Relaxed structures: Sr2Ag2In

Films of Sr2Ag2In with (100) faces were cut to different thicknesses. Each has the bulk's composition, and bare surfaces. Indices refer to the conventional cell of the ordered crystal (C2/c). The in-plane lattice was held at the bulk's, and all atoms relaxed.

The (100) surface of Sr2Ag2In (C2/c), 5.1 Å film, relaxed in r2SCAN:
10
Lattice="8.8704 0 0 0 6.1604 0 0 0 16.0653" pbc="T T F"
Sr 6.641 2.189 6.428
Sr 2.206 3.972 6.428
Ag 0.852 0.9 6.872
Ag 5.287 5.261 6.872
In 3.49 1.049 8.033
In 7.925 5.112 8.033
Ag 6.127 0.9 9.193
Ag 1.692 5.261 9.193
Sr 0.338 2.189 9.637
Sr 4.773 3.972 9.637

The (100) surface of Sr2Ag2In (C2/c), 5.1 Å film, relaxed in PBEsol:
10
Lattice="8.7338 0 0 0 6.093 0 0 0 16.0653" pbc="T T F"
Sr 6.534 2.157 6.446
Sr 2.167 3.936 6.446
Ag 0.842 0.9 6.873
Ag 5.209 5.193 6.873
In 3.436 1.035 8.033
In 7.803 5.058 8.033
Ag 6.03 0.9 9.192
Ag 1.663 5.193 9.192
Sr 0.338 2.157 9.619
Sr 4.704 3.936 9.619

The (100) surface of Sr2Ag2In (C2/c), 10.2 Å film, relaxed in r2SCAN:
20
Lattice="8.8704 0 0 0 6.1604 0 0 0 21.1903" pbc="T T F"
Sr 6.669 2.135 6.405
Sr 2.233 4.025 6.405
Ag 0.923 0.868 6.817
Ag 5.359 5.292 6.817
In 3.526 0.993 7.934
In 7.961 5.167 7.934
Ag 6.105 0.855 9.386
Ag 1.67 5.305 9.386
Sr 0.328 2.235 9.567
Sr 4.763 3.925 9.567
Sr 3.488 0.845 11.623
Sr 7.923 5.316 11.623
Ag 6.581 2.225 11.805
Ag 2.146 3.935 11.805
In 0.29 2.087 13.256
In 4.725 4.073 13.256
Ag 2.892 2.212 14.373
Ag 7.327 3.948 14.373
Sr 6.018 0.945 14.786
Sr 1.582 5.215 14.786

The (100) surface of Sr2Ag2In (C2/c), 10.2 Å film, relaxed in PBEsol:
20
Lattice="8.7338 0 0 0 6.093 0 0 0 21.1903" pbc="T T F"
Sr 6.552 2.11 6.452
Sr 2.185 3.983 6.452
Ag 0.9 0.875 6.838
Ag 5.267 5.218 6.838
In 3.466 0.974 7.97
In 7.833 5.119 7.97
Ag 6.003 0.847 9.397
Ag 1.636 5.246 9.397
Sr 0.321 2.211 9.577
Sr 4.687 3.882 9.577
Sr 3.436 0.835 11.613
Sr 7.803 5.258 11.613
Ag 6.488 2.2 11.793
Ag 2.121 3.893 11.793
In 0.291 2.073 13.22
In 4.658 4.02 13.22
Ag 2.857 2.172 14.352
Ag 7.223 3.921 14.352
Sr 5.939 0.937 14.738
Sr 1.572 5.156 14.738

The (100) surface of Sr2Ag2In (C2/c), 15.4 Å film, relaxed in r2SCAN:
30
Lattice="8.8704 0 0 0 6.1604 0 0 0 26.3153" pbc="T T F"
Sr 6.67 2.137 6.397
Sr 2.235 4.024 6.397
Ag 0.924 0.844 6.808
Ag 5.359 5.316 6.808
In 3.518 1.019 7.906
In 7.953 5.142 7.906
Ag 6.104 0.856 9.367
Ag 1.669 5.304 9.367
Sr 0.332 2.221 9.543
Sr 4.767 3.94 9.543
Sr 3.493 0.87 11.604
Sr 7.928 5.29 11.604
Ag 6.605 2.264 11.78
Ag 2.17 3.896 11.78
In 0.326 2.095 13.158
In 4.761 4.065 13.158
Ag 2.918 2.264 14.535
Ag 7.353 3.896 14.535
Sr 6.03 0.87 14.711
Sr 1.595 5.29 14.711
Sr 0.321 2.221 16.773
Sr 4.756 3.94 16.773
Ag 3.419 0.856 16.948
Ag 7.854 5.304 16.948
In 6.005 1.019 18.41
In 1.57 5.142 18.41
Ag 8.599 0.844 19.507
Ag 4.164 5.316 19.507
Sr 2.853 2.137 19.919
Sr 7.288 4.024 19.919

The (100) surface of Sr2Ag2In (C2/c), 15.4 Å film, relaxed in PBEsol:
30
Lattice="8.7338 0 0 0 6.093 0 0 0 26.3153" pbc="T T F"
Sr 6.549 2.111 6.473
Sr 2.182 3.981 6.473
Ag 0.898 0.856 6.856
Ag 5.265 5.237 6.856
In 3.456 0.992 7.975
In 7.823 5.101 7.975
Ag 5.997 0.85 9.41
Ag 1.63 5.243 9.41
Sr 0.321 2.199 9.584
Sr 4.688 3.894 9.584
Sr 3.437 0.857 11.621
Sr 7.804 5.236 11.621
Ag 6.511 2.232 11.8
Ag 2.144 3.861 11.8
In 0.321 2.084 13.158
In 4.688 4.009 13.158
Ag 2.865 2.232 14.515
Ag 7.232 3.861 14.515
Sr 5.939 0.857 14.694
Sr 1.572 5.236 14.694
Sr 0.321 2.199 16.732
Sr 4.688 3.894 16.732
Ag 3.38 0.85 16.905
Ag 7.747 5.243 16.905
In 5.92 0.992 18.34
In 1.554 5.101 18.34
Ag 8.478 0.856 19.459
Ag 4.111 5.237 19.459
Sr 2.827 2.111 19.843
Sr 7.194 3.981 19.843

The (100) surface of Sr2Ag2In (C2/c), 20.5 Å film, relaxed in r2SCAN:
40
Lattice="8.8704 0 0 0 6.1604 0 0 0 31.4403" pbc="T T F"
Sr 6.65 2.139 6.36
Sr 2.215 4.022 6.36
Ag 0.897 0.839 6.774
Ag 5.332 5.321 6.774
In 3.495 1.029 7.866
In 7.93 5.132 7.866
Ag 6.087 0.852 9.325
Ag 1.652 5.308 9.325
Sr 0.314 2.223 9.506
Sr 4.749 3.938 9.506
Sr 3.475 0.876 11.567
Sr 7.911 5.285 11.567
Ag 6.591 2.259 11.733
Ag 2.156 3.901 11.733
In 0.313 2.102 13.133
In 4.748 4.058 13.133
Ag 2.915 2.25 14.514
Ag 7.35 3.91 14.514
Sr 6.028 0.892 14.673
Sr 1.593 5.269 14.673
Sr 0.331 2.188 16.767
Sr 4.767 3.972 16.767
Ag 3.445 0.83 16.926
Ag 7.88 5.33 16.926
In 6.047 0.978 18.307
In 1.612 5.183 18.307
Ag 8.639 0.821 19.708
Ag 4.204 5.34 19.708
Sr 2.884 2.204 19.873
Sr 7.319 3.956 19.873
Sr 6.046 0.858 21.935
Sr 1.61 5.303 21.935
Ag 0.273 2.228 22.115
Ag 4.708 3.932 22.115
In 2.865 2.052 23.574
In 7.3 4.109 23.574
Ag 5.463 2.241 24.667
Ag 1.028 3.919 24.667
Sr 8.58 0.942 25.08
Sr 4.145 5.219 25.08

The (100) surface of Sr2Ag2In (C2/c), 20.5 Å film, relaxed in PBEsol:
40
Lattice="8.7338 0 0 0 6.093 0 0 0 31.4403" pbc="T T F"
Sr 6.526 2.114 6.468
Sr 2.159 3.979 6.468
Ag 0.868 0.851 6.854
Ag 5.235 5.242 6.854
In 3.43 1.001 7.969
In 7.797 5.092 7.969
Ag 5.978 0.846 9.398
Ag 1.611 5.247 9.398
Sr 0.301 2.201 9.576
Sr 4.668 3.892 9.576
Sr 3.417 0.862 11.616
Sr 7.784 5.231 11.616
Ag 6.492 2.23 11.783
Ag 2.125 3.863 11.783
In 0.304 2.089 13.164
In 4.671 4.003 13.164
Ag 2.859 2.22 14.528
Ag 7.225 3.873 14.528
Sr 5.935 0.876 14.687
Sr 1.568 5.217 14.687
Sr 0.326 2.171 16.753
Sr 4.693 3.922 16.753
Ag 3.403 0.827 16.912
Ag 7.77 5.266 16.912
In 5.958 0.957 18.277
In 1.591 5.136 18.277
Ag 8.504 0.816 19.657
Ag 4.137 5.277 19.657
Sr 2.845 2.185 19.824
Sr 7.212 3.908 19.824
Sr 5.96 0.845 21.864
Sr 1.594 5.247 21.864
Ag 0.284 2.201 22.042
Ag 4.651 3.892 22.042
In 2.831 2.046 23.471
In 7.198 4.047 23.471
Ag 5.393 2.196 24.587
Ag 1.026 3.897 24.587
Sr 8.469 0.932 24.972
Sr 4.102 5.161 24.972
